Relaxed surfaces of BaGeTeO6 (P312)

Miller indices refer to the conventional cell with roughly a = 5.1 Å, c = 5.8 Å. A slab's termination, or an adsorbate's site, needn't be the most stable one. Unless it was free, the lattice is the bulk crystal's, which may come from another functional.

A (0001) slab with H2O added as an adsorbate (8 Ba, 8 Ge, 2 H, 49 O and 8 Te atoms), relaxed in r2SCAN with the first 22 atoms held:
75
Lattice="5.1097 8.8502 0 -5.1097 8.8502 0 0 0 27.496" pbc="T T F"
Ba -0.04 8.83 7.084
Ba 5.075 8.826 7.083
O -1.538 6.239 8.431
O 3.572 6.241 8.43
O -2.057 8.848 8.438
O 3.063 8.852 8.444
O -1.54 11.511 8.45
O 0.949 1.685 8.517
O -1.538 2.667 8.457
O 0.609 4.397 8.509
O -4.095 7.166 8.501
O 1.015 7.171 8.5
O 0.956 10.537 8.511
O 0.606 13.245 8.506
Ge -0.025 2.986 9.55
Te -0.008 5.869 9.541
Ge -0.027 11.832 9.544
Te -0.01 14.716 9.541
Ge -2.539 7.341 9.587
Ge 2.573 7.345 9.587
Te -2.555 10.36 9.59
Te 2.557 10.363 9.593
O -3.529 6.117 10.646
O 1.58 6.139 10.636
O -0.972 7.166 10.644
O -3.127 8.835 10.639
O -0.965 10.563 10.645
O -0.647 13.257 10.643
O -0.984 1.745 10.69
O 1.534 2.739 10.656
O -0.628 4.415 10.659
O 4.118 7.136 10.655
O 2.029 8.832 10.652
O 1.521 11.565 10.671
Ba 2.524 4.485 12.493
Ba 5.036 8.794 12.49
Ba 0.064 8.976 12.456
Ba 2.625 13.143 12.566
O -1.32 11.356 13.852
O 0.348 4.461 14.187
O -1.921 8.703 14.182
O -4.115 10.522 14.23
O 0.488 13.428 14.227
O 3.471 6.318 14.256
O 0.929 7.181 14.258
O 1.186 10.741 14.256
O -1.724 6.075 14.391
O -4.162 7.267 14.376
O 3.226 8.966 14.596
O -1.454 2.688 14.911
Te -2.384 10.313 15.092
Ge -0.005 11.902 15.177
Ge 0.264 2.996 15.406
Te -0.057 5.959 15.353
Ge -2.601 7.415 15.436
Ge 2.477 7.468 15.439
Te -0.112 14.888 15.398
Te 2.391 10.324 15.72
O -3.026 12.067 15.707
O -0.912 10.649 16.229
O -3.072 8.997 16.349
O 1.572 6.131 16.387
O 1.562 8.778 16.418
O 1.35 11.799 16.436
O -0.697 13.333 16.367
O -1.095 7.055 16.541
O 1.476 15.049 16.513
O -0.275 4.428 16.601
O 3.986 7.172 16.553
H -4.255 9.989 16.936
O 0.411 2.009 17.077
H -0.904 1.714 17.419
O 3.181 10.581 17.493
Ba 2.387 4.258 17.816
Ba -2.444 4.452 17.847

A (0001) slab with H2O added as an adsorbate (8 Ba, 8 Ge, 2 H, 49 O and 8 Te atoms), relaxed in r2SCAN with the first 22 atoms held:
75
Lattice="5.1097 8.8502 0 -5.1097 8.8502 0 0 0 27.496" pbc="T T F"
Ba -0.04 8.83 7.084
Ba 5.075 8.826 7.083
O -1.538 6.239 8.431
O 3.572 6.241 8.43
O -2.057 8.848 8.438
O 3.063 8.852 8.444
O -1.54 11.511 8.45
O 0.949 1.685 8.517
O -1.538 2.667 8.457
O 0.609 4.397 8.509
O -4.095 7.166 8.501
O 1.015 7.171 8.5
O 0.956 10.537 8.511
O 0.606 13.245 8.506
Ge -0.025 2.986 9.55
Te -0.008 5.869 9.541
Ge -0.027 11.832 9.544
Te -0.01 14.716 9.541
Ge -2.539 7.341 9.587
Ge 2.573 7.345 9.587
Te -2.555 10.36 9.59
Te 2.557 10.363 9.593
O -3.536 6.136 10.645
O 1.577 6.137 10.643
O -3.112 8.833 10.643
O 2.003 8.834 10.645
O -0.971 1.723 10.673
O 1.533 2.732 10.659
O -0.634 4.414 10.657
O 4.124 7.142 10.656
O -0.983 7.152 10.653
O -0.971 10.572 10.666
O 1.525 11.575 10.664
O -0.626 13.259 10.657
Ba 2.548 4.422 12.5
Ba 0.022 8.876 12.5
Ba 2.517 13.284 12.508
Ba 0.002 17.679 12.5
O 0.541 4.437 14.305
O -1.611 6.145 14.335
O -1.934 8.808 14.336
O -4.113 10.569 14.293
O -1.545 11.551 14.323
O 3.532 11.564 14.344
O 3.497 6.155 14.353
O -4.117 7.144 14.359
O 0.997 7.188 14.363
O 3.163 8.844 14.367
O 0.977 10.573 14.391
O 0.542 13.265 14.39
Ge 0.003 2.931 15.333
Te -0.024 5.942 15.4
Te -2.533 10.287 15.422
Ge -0.02 11.783 15.449
Te -0.04 14.782 15.444
Ge -2.568 7.398 15.462
Ge 2.558 7.417 15.479
Te 2.555 10.304 15.481
O 1.551 2.757 16.421
O -0.949 1.787 16.531
O -0.514 4.402 16.506
O 1.573 6.112 16.493
O -3.183 8.841 16.478
O 1.95 8.843 16.532
O 1.572 11.625 16.532
O 1.561 14.973 16.516
O -1.057 7.059 16.565
O 4.069 7.11 16.567
O -1.017 10.641 16.559
O -0.574 13.268 16.576
H -0.447 2.25 17.992
Ba 2.446 4.352 17.971
Ba -2.463 4.474 17.987
O -0.242 2.66 18.895
H -0.093 1.884 19.443

A (0001) slab with H2O added as an adsorbate (8 Ba, 8 Ge, 2 H, 49 O and 8 Te atoms), relaxed in r2SCAN with the first 22 atoms held:
75
Lattice="5.1097 8.8502 0 -5.1097 8.8502 0 0 0 27.496" pbc="T T F"
Ba -0.04 8.83 7.084
Ba 5.075 8.826 7.083
O -1.538 6.239 8.431
O 3.572 6.241 8.43
O -2.057 8.848 8.438
O 3.063 8.852 8.444
O -1.54 11.511 8.45
O 0.949 1.685 8.517
O -1.538 2.667 8.457
O 0.609 4.397 8.509
O -4.095 7.166 8.501
O 1.015 7.171 8.5
O 0.956 10.537 8.511
O 0.606 13.245 8.506
Ge -0.025 2.986 9.55
Te -0.008 5.869 9.541
Ge -0.027 11.832 9.544
Te -0.01 14.716 9.541
Ge -2.539 7.341 9.587
Ge 2.573 7.345 9.587
Te -2.555 10.36 9.59
Te 2.557 10.363 9.593
O -3.534 6.133 10.642
O 1.574 6.141 10.643
O -3.107 8.831 10.643
O 2 8.835 10.642
O -0.973 1.729 10.674
O 1.529 2.725 10.663
O -0.621 4.414 10.66
O -0.986 7.145 10.653
O 4.127 7.149 10.653
O -0.97 10.568 10.664
O 1.527 11.581 10.657
O -0.637 13.259 10.652
Ba 2.517 4.434 12.502
Ba 0.006 8.835 12.493
Ba -5.088 8.868 12.494
Ba 2.547 13.271 12.496
O -1.545 2.709 14.319
O -1.611 6.146 14.347
O 3.499 6.152 14.32
O 0.991 7.146 14.348
O 3.172 8.815 14.321
O 0.998 10.576 14.283
O -1.576 11.558 14.329
O 0.537 13.288 14.296
O 0.978 1.721 14.377
O 0.547 4.413 14.383
O -4.109 7.184 14.352
O -1.943 8.838 14.355
Ge -0.001 11.784 15.324
Ge -0.017 2.93 15.437
Te -0.034 5.932 15.435
Ge 2.543 7.402 15.448
Te 2.574 10.29 15.412
Te -0.026 14.794 15.389
Ge -2.55 7.411 15.468
Te -2.551 10.298 15.465
O 1.545 11.608 16.415
O -1.02 1.796 16.55
O 1.573 2.766 16.517
O 1.569 6.125 16.503
O 4.056 7.069 16.547
O -3.156 8.838 16.517
O 1.926 8.843 16.462
O -0.95 10.637 16.518
O -0.524 13.255 16.492
O 1.571 14.958 16.482
O -0.559 4.417 16.572
O -1.04 7.103 16.559
H -0.457 11.103 18.008
Ba 2.464 13.2 17.954
Ba -2.473 13.312 17.972
O -0.292 11.521 18.913
H -0.217 10.752 19.484

A (0001) slab with NH3 added as an adsorbate (8 Ba, 8 Ge, 3 H, 1 N, 48 O and 8 Te atoms), relaxed in r2SCAN with the first 22 atoms held:
76
Lattice="5.1097 8.8502 0 -5.1097 8.8502 0 0 0 27.496" pbc="T T F"
Ba -0.04 8.83 7.084
Ba 5.075 8.826 7.083
O -1.538 6.239 8.431
O 3.572 6.241 8.43
O -2.057 8.848 8.438
O 3.063 8.852 8.444
O -1.54 11.511 8.45
O 0.949 1.685 8.517
O -1.538 2.667 8.457
O 0.609 4.397 8.509
O -4.095 7.166 8.501
O 1.015 7.171 8.5
O 0.956 10.537 8.511
O 0.606 13.245 8.506
Ge -0.025 2.986 9.55
Te -0.008 5.869 9.541
Ge -0.027 11.832 9.544
Te -0.01 14.716 9.541
Ge -2.539 7.341 9.587
Ge 2.573 7.345 9.587
Te -2.555 10.36 9.59
Te 2.557 10.363 9.593
O -3.536 6.136 10.644
O 1.576 6.14 10.642
O -3.111 8.832 10.641
O 2.004 8.834 10.644
O -0.972 1.725 10.672
O 1.532 2.73 10.658
O -0.629 4.414 10.658
O 4.123 7.142 10.654
O -0.984 7.151 10.652
O -0.97 10.569 10.663
O 1.526 11.577 10.661
O -0.63 13.259 10.654
Ba 2.531 4.431 12.496
Ba 0.027 8.867 12.494
Ba 2.53 13.281 12.504
Ba 0.004 17.682 12.492
O 0.987 1.719 14.281
O 0.521 4.435 14.311
O -1.614 6.144 14.344
O 3.499 6.142 14.347
O -1.941 8.811 14.316
O -1.535 11.552 14.286
O 3.534 11.56 14.329
O -4.115 7.154 14.36
O 0.999 7.177 14.357
O 3.172 8.828 14.355
O 0.989 10.568 14.363
O 0.556 13.269 14.374
Ge -0.01 2.93 15.344
Te -0.021 5.942 15.409
Te -2.535 10.3 15.388
Ge -0.011 11.776 15.414
Te -0.034 14.782 15.432
Ge -2.561 7.408 15.458
Ge 2.558 7.405 15.474
Te 2.568 10.291 15.464
O 1.564 2.78 16.381
O -0.975 1.806 16.539
O -0.51 4.409 16.528
O 1.578 6.104 16.492
O 1.947 8.833 16.512
O -3.172 8.862 16.469
O -1.022 10.65 16.527
O 1.558 11.605 16.505
O 1.567 14.982 16.514
O -1.052 7.077 16.56
O 4.073 7.102 16.559
O -0.542 13.262 16.562
Ba -2.504 4.441 17.919
Ba -2.606 13.176 17.979
H 0.211 1.855 18.277
H -3.498 10.063 18.579
N 0.954 1.879 18.986
H 0.574 1.412 19.802

A (0001) slab with NH3 added as an adsorbate (8 Ba, 8 Ge, 3 H, 1 N, 48 O and 8 Te atoms), relaxed in r2SCAN with the first 22 atoms held:
76
Lattice="5.1097 8.8502 0 -5.1097 8.8502 0 0 0 27.496" pbc="T T F"
Ba -0.04 8.83 7.084
Ba 5.075 8.826 7.083
O -1.538 6.239 8.431
O 3.572 6.241 8.43
O -2.057 8.848 8.438
O 3.063 8.852 8.444
O -1.54 11.511 8.45
O 0.949 1.685 8.517
O -1.538 2.667 8.457
O 0.609 4.397 8.509
O -4.095 7.166 8.501
O 1.015 7.171 8.5
O 0.956 10.537 8.511
O 0.606 13.245 8.506
Ge -0.025 2.986 9.55
Te -0.008 5.869 9.541
Ge -0.027 11.832 9.544
Te -0.01 14.716 9.541
Ge -2.539 7.341 9.587
Ge 2.573 7.345 9.587
Te -2.555 10.36 9.59
Te 2.557 10.363 9.593
O -3.536 6.136 10.644
O 1.576 6.14 10.642
O -3.111 8.832 10.641
O 2.005 8.834 10.644
O -0.972 1.725 10.672
O 1.532 2.731 10.658
O -0.628 4.414 10.658
O -0.984 7.15 10.653
O 4.123 7.142 10.654
O -0.971 10.57 10.664
O 1.525 11.576 10.662
O -0.63 13.259 10.654
Ba 2.529 4.429 12.495
Ba 0.029 8.868 12.494
Ba 2.532 13.282 12.504
Ba 0.003 17.681 12.492
O 0.985 1.72 14.281
O 0.522 4.434 14.314
O -1.61 6.146 14.345
O 3.503 6.139 14.348
O -1.939 8.813 14.316
O -1.534 11.555 14.289
O 3.532 11.561 14.332
O -4.111 7.152 14.358
O 1.003 7.176 14.359
O 3.174 8.827 14.357
O 0.987 10.563 14.369
O 0.56 13.267 14.377
Ge -0.013 2.929 15.349
Te -0.018 5.942 15.411
Te -2.537 10.302 15.386
Ge -0.01 11.775 15.417
Te -0.029 14.782 15.431
Ge -2.555 7.408 15.454
Ge 2.562 7.403 15.476
Te 2.568 10.289 15.467
O 1.561 2.78 16.383
O -0.976 1.804 16.543
O -0.512 4.409 16.53
O -3.537 6.134 16.513
O 1.581 6.101 16.495
O 1.951 8.83 16.516
O -3.171 8.862 16.468
O -1.026 10.652 16.531
O 1.558 11.6 16.51
O -1.047 7.081 16.559
O 4.078 7.1 16.559
O -0.535 13.263 16.566
Ba -2.508 4.439 17.918
Ba -2.597 13.17 17.977
H 0.253 1.795 18.32
H -3.42 10.045 18.517
N 1.034 1.826 18.982
H 0.722 1.32 19.805

A (0001) slab (8 Ba, 8 Ge, 48 O and 8 Te atoms), relaxed in r2SCAN with the first 22 atoms held:
72
Lattice="5.1097 8.8502 0 -5.1097 8.8502 0 0 0 27.496" pbc="T T F"
Ba -0.04 8.83 7.084
Ba 5.075 8.826 7.083
O -1.538 6.239 8.431
O 3.572 6.241 8.43
O -2.057 8.848 8.438
O 3.063 8.852 8.444
O -1.54 11.511 8.45
O 0.949 1.685 8.517
O -1.538 2.667 8.457
O 0.609 4.397 8.509
O -4.095 7.166 8.501
O 1.015 7.171 8.5
O 0.956 10.537 8.511
O 0.606 13.245 8.506
Ge -0.025 2.986 9.55
Te -0.008 5.869 9.541
Ge -0.027 11.832 9.544
Te -0.01 14.716 9.541
Ge -2.539 7.341 9.587
Ge 2.573 7.345 9.587
Te -2.555 10.36 9.59
Te 2.557 10.363 9.593
O -3.535 6.134 10.642
O 1.576 6.139 10.642
O -3.108 8.832 10.642
O 2.002 8.834 10.643
O -0.973 1.728 10.674
O 1.53 2.727 10.661
O -0.626 4.414 10.659
O -0.985 7.149 10.652
O 4.126 7.146 10.654
O -0.971 10.57 10.665
O 1.525 11.577 10.66
O -0.631 13.259 10.654
Ba 2.528 4.426 12.497
Ba -5.094 8.851 12.492
Ba 0.018 8.854 12.492
Ba 2.531 13.275 12.497
O 0.971 1.711 14.35
O 0.546 4.405 14.35
O -1.591 6.146 14.32
O 3.517 6.149 14.317
O -4.09 7.151 14.326
O 1.017 7.152 14.328
O -1.933 8.836 14.334
O 3.173 8.837 14.332
O 0.97 10.563 14.349
O -1.581 11.573 14.34
O 3.53 11.573 14.34
O 0.544 13.258 14.346
Ge -0.026 2.916 15.407
Te -0.009 5.934 15.397
Ge -2.537 7.407 15.441
Ge 2.571 7.408 15.441
Ge -0.026 11.769 15.404
Te -0.011 14.787 15.395
Te -2.554 10.291 15.45
Te 2.555 10.292 15.45
O 1.53 2.738 16.494
O -3.517 6.111 16.472
O 1.595 6.11 16.473
O -1.025 7.086 16.535
O 4.086 7.091 16.532
O -3.17 8.818 16.481
O 1.937 8.82 16.481
O 1.531 11.594 16.49
O -0.512 13.277 16.547
O -1.025 1.811 16.56
O -0.508 4.423 16.551
O -1.026 10.666 16.561
Ba -2.528 4.409 17.905
Ba -2.528 13.25 17.905
